Relaxed structures from a DFT study of interstitial H near the interface of amorphous HfO2 on amorphous InGaZn4O7

They can include metastable forms and reference structures, such as a clean host or a free molecule. Learned potentials proposed many of the starting structures, and made any amorphous part.

A periodic cell (Ga22HHf80In22O314Zn88, charge +1), relaxed in HSE06:
527
Lattice="11 11 0 -11 11 0 0 0 26.5684" pbc="T T T"
O -6.61 8.62 0.124
O 4.386 8.637 0.231
O -0.048 18.12 0.55
O 0.044 7.176 0.565
O 2.957 17.478 0.646
O 2.97 6.553 0.673
In 1.492 2.506 0.842
O 6.831 9.002 0.815
In 1.471 13.524 0.844
Zn 2.476 8.449 0.916
O -4.224 8.952 0.901
O -1.303 9.501 0.862
O -1.261 20.503 0.869
Zn 0.087 10.853 0.996
Zn -3.653 7.089 1.103
Zn -3.673 18.108 1.103
Zn 0.186 21.785 1.054
O -4.828 5.536 1.318
O -4.854 16.549 1.311
O 1.339 4.478 1.431
Zn -8.137 8.363 1.427
Zn -5.097 12.792 1.429
Zn 5.922 12.807 1.404
O -9.127 9.961 1.512
O 1.764 10.027 1.539
In 8.026 10.536 1.53
O -5.824 10.971 1.512
O 5.128 11.01 1.478
O 1.297 15.482 1.462
In -3.037 10.503 1.57
O -0.119 1.588 2.015
Zn 4.398 6.1 1.992
O -0.149 12.613 1.997
Zn 4.418 17.011 1.963
Zn -0.828 7.937 2.184
Zn 3.292 11.046 2.167
Zn -7.663 11.056 2.166
O 7.838 12.46 2.231
Zn -0.83 18.913 2.183
Zn 5.553 9.26 2.342
O -3.188 12.423 2.296
Zn -5.46 9.136 2.484
O -8.364 12.858 2.468
O 2.616 12.859 2.469
O -5.602 14.23 2.596
O 5.397 14.223 2.59
O -2.097 4.124 2.689
Zn -4.083 4.359 2.705
O -2.127 15.119 2.707
Zn -4.105 15.399 2.71
Ga -1.684 2.366 2.755
O -2.556 7.237 2.78
Ga -1.709 13.362 2.767
O -2.574 18.239 2.778
O -6.761 7.8 2.863
O 4.858 7.679 3.108
Zn 1.452 5.164 3.177
Zn 1.475 16.167 3.214
O 7.098 9.995 3.527
O 3.418 5.456 3.627
O -3.951 9.939 3.569
O 3.457 16.418 3.617
Zn 0.995 1.817 3.713
O 0.106 6.466 3.692
Zn 0.983 12.833 3.711
In -7.268 14.205 3.723
In 3.735 14.197 3.731
O 0.109 17.49 3.67
H 5.385 7.509 3.904
O -0.717 9.143 3.927
O -0.728 20.158 3.917
O 3.985 10.512 3.986
O -7.014 10.564 4.017
In -1.963 5.691 4.13
In -1.967 16.7 4.135
O 1.723 3.518 4.41
Zn -2.788 8.654 4.419
Zn 8.217 8.669 4.395
Zn -5.221 11.212 4.395
Zn 5.778 11.166 4.403
O 1.73 14.518 4.43
O -1.044 1.864 4.493
O -1.027 12.857 4.492
O -3.91 4.859 4.632
O 2.235 8.245 4.575
O -3.928 15.883 4.643
Ga 3.646 18.057 4.575
O 2.196 19.331 4.604
Zn -0.846 10.92 4.723
Zn 10.122 10.928 4.719
Ga 0.416 7.924 4.778
Ga 0.405 18.935 4.78
Ga 3.439 6.798 4.946
O 5.012 13.038 5.03
O -5.996 13.069 5.038
O -9.722 11.292 5.096
O 1.291 11.254 5.085
Ga -8.262 10.017 5.176
Ga 2.751 9.956 5.157
Zn 6.35 14.342 5.489
Zn -4.639 14.351 5.49
O -2.71 7.178 5.669
O 5.023 7.309 5.744
O -5.944 7.379 5.701
O -2.729 18.194 5.666
Zn 0.992 4.61 5.887
O -0.982 4.926 5.875
Zn 1.042 15.661 5.917
O -0.965 15.941 5.865
Zn -1.464 3.023 6.098
Zn -4.48 6.125 6.091
O -2.098 10.405 6.106
O 8.893 10.408 6.115
Zn -1.423 14.038 6.096
Zn -4.454 17.108 6.158
O 2.365 5.981 6.317
O 2.352 17.061 6.309
O -4.989 10.85 6.382
O 5.987 10.79 6.391
O 0.122 7.909 6.591
Ga 1.202 12.306 6.639
O 0.071 18.924 6.579
Ga 1.185 1.319 6.657
O -3.228 13.411 6.736
O 7.747 13.387 6.739
Zn -5.646 8.979 6.759
Zn -6.33 12.309 6.777
Zn 4.68 12.282 6.77
O 0.449 2.959 6.931
Zn 5.293 8.919 6.857
O 3.262 9.446 6.892
O -7.694 9.508 6.89
Ga -3.313 11.499 6.94
Ga 7.657 11.471 6.947
O 0.476 13.953 6.915
O -5.659 15.469 6.915
O 5.356 15.494 6.894
In -1.544 6.55 7.326
In -1.538 17.56 7.321
Zn -0.818 9.551 7.354
O -8.15 12.126 7.416
O 2.864 12.082 7.395
Zn -0.834 20.552 7.369
Zn 3.7 16.282 7.492
Zn 3.715 5.224 7.603
Zn 1.967 18.622 7.576
O 0.122 0.266 7.723
Zn 1.953 7.643 7.656
O 0.122 11.268 7.711
O -3.371 5.518 7.99
O -3.387 16.529 7.982
O -4.664 8.337 8.362
O 6.262 8.298 8.436
In -4.409 14.648 8.433
In 6.574 14.646 8.427
Ga -8.335 10.444 8.478
Ga 2.674 10.444 8.491
O -5.767 13.023 8.518
O 5.243 13 8.505
Zn 0.622 3.874 8.724
O -0.305 5.581 8.732
O -1.624 8.383 8.734
O -3.31 11.255 8.748
Zn 0.647 14.875 8.709
O -0.323 16.559 8.725
O 3.455 6.859 8.806
O 7.682 11.227 8.753
O -1.625 19.378 8.752
O 1.457 9.098 8.902
O 2.612 15.136 8.903
O 3.498 17.884 8.867
O 1.468 20.07 8.851
O 2.585 4.129 8.965
Zn -7.686 13.335 9.229
Zn 3.331 13.349 9.212
Ga 0.255 11.917 9.439
Ga 0.254 0.91 9.45
Zn -6.37 8.347 9.475
In -4.258 6.448 9.615
O -6.806 10.246 9.608
O 4.189 10.226 9.632
Zn -5.255 11.527 9.608
Zn 5.746 11.505 9.62
In -4.263 17.476 9.625
Zn 4.558 8.289 9.703
O -0.32 2.576 9.816
In -3.319 9.341 9.8
In 7.699 9.33 9.838
O -8.948 11.761 9.841
O 2.056 11.789 9.821
O -0.31 13.585 9.806
O 5.357 15.891 10.029
O -5.662 15.931 10.057
In -0.123 8.944 10.279
In -0.072 19.93 10.291
O -0.898 10.887 10.376
O 10.12 10.874 10.391
Zn -2.743 12.352 10.432
Zn 8.272 12.352 10.427
O -3.647 14.125 10.406
O 7.383 14.124 10.398
In 3.291 5.543 10.478
Ga -0.719 5.926 10.465
In 3.307 16.503 10.453
Ga -0.713 16.917 10.458
O -2.562 6.113 10.88
O -4.933 7.977 10.858
O 6.22 8.034 10.943
O -2.56 17.108 10.865
O 4.081 13.102 11.046
O 0.489 7.154 11.079
O -4.099 10.985 11.091
O 6.932 11.001 11.104
O -6.945 13.112 11.067
O 0.539 18.117 11.055
Zn 5.583 14.35 11.365
Zn -5.446 14.368 11.373
O -2.08 8.875 11.48
In -7.662 10.983 11.545
In 3.332 11.021 11.546
O -2.013 19.861 11.498
Zn -2.555 4.263 11.634
O 3.733 7.323 11.606
Zn -2.57 15.269 11.63
O -0.535 4.562 11.709
O -0.572 15.558 11.712
Zn -0.24 2.623 11.774
Zn -0.23 13.631 11.764
O -9.393 9.812 11.946
O 1.576 9.912 11.972
Zn 2.021 8.053 12.123
O 2.304 15.614 12.077
O 3.716 17.906 12.081
O 2.401 4.711 12.18
Zn -1.569 10.629 12.24
Zn 9.435 10.623 12.247
Zn 2.055 18.956 12.167
O -1.921 12.606 12.287
O 9.087 12.608 12.305
Zn -8.255 13.698 12.414
Zn 2.755 13.695 12.415
Zn -2.685 7.387 12.55
Zn -2.727 18.389 12.525
Ga -5.826 7.944 12.572
Ga 5.169 8.023 12.604
O -6.28 9.727 12.578
O 4.741 9.825 12.626
Zn -4.629 10.783 12.943
O 1.031 1.854 12.97
Zn 6.411 10.826 12.956
O 1.018 12.881 12.99
Zn 0.565 5.492 13.086
Zn 0.557 16.454 13.072
O -5.855 15.001 13.202
O 5.156 15.027 13.166
O -4.445 7.037 13.424
O 6.517 7.016 13.423
O -7.25 11.921 13.466
O 3.698 12.002 13.465
O -2.801 4.119 13.558
O -2.818 15.101 13.553
Zn 3.494 16.145 13.61
O 1.454 7.165 13.736
Zn -9.942 10.855 13.695
Zn 1.044 10.903 13.715
Zn 3.489 4.97 13.823
O -4.453 12.608 13.801
O 6.558 12.645 13.798
O 1.383 18.128 13.779
O -1.413 6.671 13.874
O -0.798 9.983 13.877
Ga -2.73 13.274 13.858
Ga 8.288 13.293 13.876
O -1.475 17.668 13.885
O -0.793 20.982 13.893
Zn -4.496 5.094 13.979
Zn -4.499 16.085 13.973
Zn -0.229 8.142 14.319
O -3.834 9.598 14.295
O 7.18 9.586 14.277
Zn -0.27 19.119 14.331
O 2.934 3.136 14.432
O 2.962 14.251 14.424
O -0.062 4.291 14.639
O 4.499 8.159 14.634
Zn -6.916 10.247 14.613
Zn 4.066 10.308 14.595
O -0.069 15.288 14.648
O -6.48 8.208 14.735
Hf -6.186 13.201 14.705
Hf 4.813 13.27 14.674
O -8.808 9.726 14.902
O 2.2 9.755 14.922
Hf 1.091 2.673 14.998
Hf 1.145 13.721 14.989
O -1.706 12.526 15.182
O 9.336 12.559 15.195
Hf -1.709 5.28 15.359
Hf 2.58 7.728 15.416
Hf -2.255 10.332 15.379
Hf 8.746 10.327 15.38
Hf -1.725 16.27 15.353
O 3.116 16.778 15.436
Hf 2.569 18.725 15.427
O 3.051 5.755 15.52
Hf 6.513 7.843 15.515
Hf -4.491 7.856 15.533
O -3.721 5.911 15.615
O -10.034 11.835 15.59
O 0.974 11.886 15.609
O -3.738 16.893 15.616
O -6.223 11.675 16.04
O 4.771 11.712 16.006
O 5.122 14.792 16.036
O 0.644 7.935 16.134
O -2.52 8.354 16.116
O -5.943 14.766 16.054
O -2.535 19.35 16.115
O -2.791 3.781 16.24
O -2.814 14.765 16.229
O 0.636 18.959 16.162
O 7.537 11.484 16.528
O -0.734 10.004 16.613
O -3.451 11.452 16.573
O -0.765 21.002 16.641
O 1.795 3.298 16.814
O 1.831 14.335 16.821
Hf -9.698 10.271 16.873
Hf 1.317 10.296 16.872
O -5.611 6.568 17.023
O 5.389 6.585 17.008
O -5.122 9.097 17.024
O 5.844 9.12 16.959
O -1.169 6.038 17.146
Hf 3.396 15.642 17.104
O -1.184 17.034 17.138
Hf 3.354 4.605 17.189
O -8.104 8.765 17.2
O 2.906 8.755 17.192
Hf -2.265 13.075 17.215
Hf 8.732 13.082 17.23
Hf -4.398 4.728 17.377
Hf -4.415 15.702 17.37
Hf -0.898 8.052 17.456
Hf -0.909 19.04 17.474
Hf 5.849 11.081 17.645
Hf -5.144 11.059 17.686
O -0.759 14.511 18.049
O -0.756 3.516 18.076
O -9.069 11.698 18.078
O 1.944 11.716 18.083
Hf -6.529 7.922 18.194
Hf 4.484 7.928 18.184
O -0.849 1.041 18.299
O -0.856 12.033 18.302
O -3.767 13.833 18.318
O 7.245 13.874 18.331
O 2.977 17.221 18.31
O 2.996 6.224 18.365
Hf 0.897 2.298 18.522
Hf 0.904 13.318 18.512
O -6.114 15.251 18.518
O 4.883 15.263 18.491
O 0.339 9.392 18.638
O -3.334 16.778 18.732
O 0.312 20.401 18.657
O -3.314 5.818 18.755
O -2.236 8.659 18.925
O -2.264 19.664 18.919
O -6.273 9.872 18.976
O 4.751 9.882 18.952
O -3.518 11.256 19.037
O 7.501 11.297 18.988
O 2.329 3.801 19.196
Hf -1.446 5.1 19.199
O -5.912 12.478 19.227
O 5.094 12.49 19.2
O 2.31 14.796 19.229
Hf -1.468 16.087 19.184
O 0.312 17.875 19.346
O 0.327 6.868 19.369
Hf -1.642 10.603 19.569
Hf 9.36 10.603 19.562
O -5.361 7.422 19.838
O 5.64 7.438 19.845
Hf 1.862 5.677 20.103
Hf -6.815 14.213 20.109
Hf 4.181 14.233 20.079
Hf 1.853 16.681 20.071
Hf -3.335 7.679 20.295
Hf 7.659 7.706 20.316
Hf -3.805 12.966 20.315
Hf 7.201 12.981 20.305
O -2.353 3.631 20.385
Hf 1.065 8.751 20.372
O -2.36 14.61 20.365
Hf 1.06 19.758 20.375
O 0.627 1.998 20.528
O 2.395 10.298 20.548
Hf 4.349 10.971 20.533
O 0.613 12.996 20.515
O -8.613 10.303 20.564
Hf -6.654 10.957 20.564
O 2.764 18.573 20.603
O -0.051 4.676 20.745
O 2.756 7.563 20.652
O -0.071 15.673 20.725
O 8.976 12.115 20.842
O -2.005 6.4 20.932
O -2.027 12.104 20.856
O -2.026 17.396 20.918
O -0.124 10.324 21.053
O -5.104 14.402 21.113
O 5.893 14.404 21.103
O -0.129 21.336 21.058
O 3.56 4.968 21.211
O -7.679 12.652 21.189
O 3.319 12.661 21.154
O 3.58 16.009 21.176
O -2.643 9.499 21.297
O 8.347 9.512 21.284
O -4.851 11.507 21.441
O 6.155 11.506 21.418
Hf -0.998 2.725 21.574
Hf -1.007 13.723 21.57
Hf -6.311 7.38 21.668
Hf 4.687 7.395 21.679
Hf -9.429 11.697 21.838
Hf 1.574 11.707 21.806
O -6.292 9.433 21.902
O 4.702 9.452 21.881
O -0.04 7.978 22.093
O -0.066 18.989 22.075
O -4.288 7.975 22.163
O 6.701 7.995 22.18
O 1.413 5.95 22.35
O 1.399 16.956 22.296
Hf -0.767 16.881 22.434
Hf -0.766 5.883 22.454
O -5.263 5.881 22.654
O 5.724 5.886 22.655
Hf -4.413 10.031 22.722
Hf 6.551 10.054 22.731
O -3.148 13.532 22.667
O 7.85 13.525 22.666
Hf -1.131 9.855 22.84
Hf 9.861 9.866 22.843
O -0.165 1.152 22.948
O -0.147 12.157 22.942
O 1.739 3.28 22.991
O -9.353 9.72 23.002
O 1.652 9.722 22.996
O 1.751 14.307 22.981
Hf -4.459 15.067 22.967
Hf 6.545 15.069 22.954
Hf 2.98 15.722 23.133
O -0.703 3.934 23.195
Hf 2.97 4.687 23.164
O -0.703 14.94 23.188
O -2.717 5.494 23.422
O 3.566 7.333 23.378
O -2.732 16.488 23.416
O 3.55 18.254 23.351
Hf 1.534 7.72 23.488
Hf 1.519 18.713 23.466
O -2.721 10.879 23.561
O 8.259 10.882 23.56
O -6.374 14.478 23.633
O 4.627 14.488 23.623
O 2.372 12.023 23.739
O -2.165 8.27 23.809
O -8.649 12.001 23.78
O -2.204 19.296 23.811
Hf -3.887 7.07 24.099
Hf -3.878 18.066 24.095
O -5.275 11.586 24.234
O 5.717 11.559 24.217
Hf 0.542 2.47 24.487
O -0.012 6.721 24.52
O 5.924 8.822 24.521
O -4.946 8.882 24.501
Hf 0.54 13.505 24.469
O -0.052 17.725 24.473
Hf -3.243 12.507 24.647
Hf 7.762 12.522 24.637
O -0.198 9.649 24.723
O -0.213 20.655 24.719
Hf -6.939 12.878 24.849
Hf 4.049 12.904 24.842
Zn -1.86 4.151 24.887
O 2.531 5.723 24.892
Hf 1.823 10.488 24.94
O 7.181 14.586 24.949
Zn -1.869 15.146 24.888
O 2.454 16.683 24.862
Hf -9.161 10.433 24.988
O -3.825 14.575 24.96
O -1.46 2.106 25.108
O -1.462 13.112 25.09
O -5.401 6.129 25.26
O 5.617 6.1 25.264
O 2.173 8.465 25.328
O 2.152 19.416 25.275
Hf 4.006 7.214 25.446
Hf -7.095 7.167 25.465
O 2.399 2.914 25.589
O 2.401 13.902 25.597
Hf -1.155 19.096 25.645
O -0.008 4.124 25.725
Hf -1.148 8.1 25.653
O -7.338 11.022 25.748
O 3.642 11.027 25.732
O -0.015 15.118 25.731
O -2.782 6.967 25.915
O -2.801 17.974 25.908
O 0.823 0.881 26.045
Hf 5.552 10.202 26.04
O 0.801 11.909 26.01
Hf -5.441 10.182 26.056
O -3.713 11.379 26.306
O 7.258 11.415 26.295
Zn -5.091 15.383 26.28
Zn 5.911 15.407 26.251
Hf 1.113 5.643 26.372
O -5.891 13.587 26.374
O 5.119 13.604 26.352
Hf 1.089 16.648 26.4
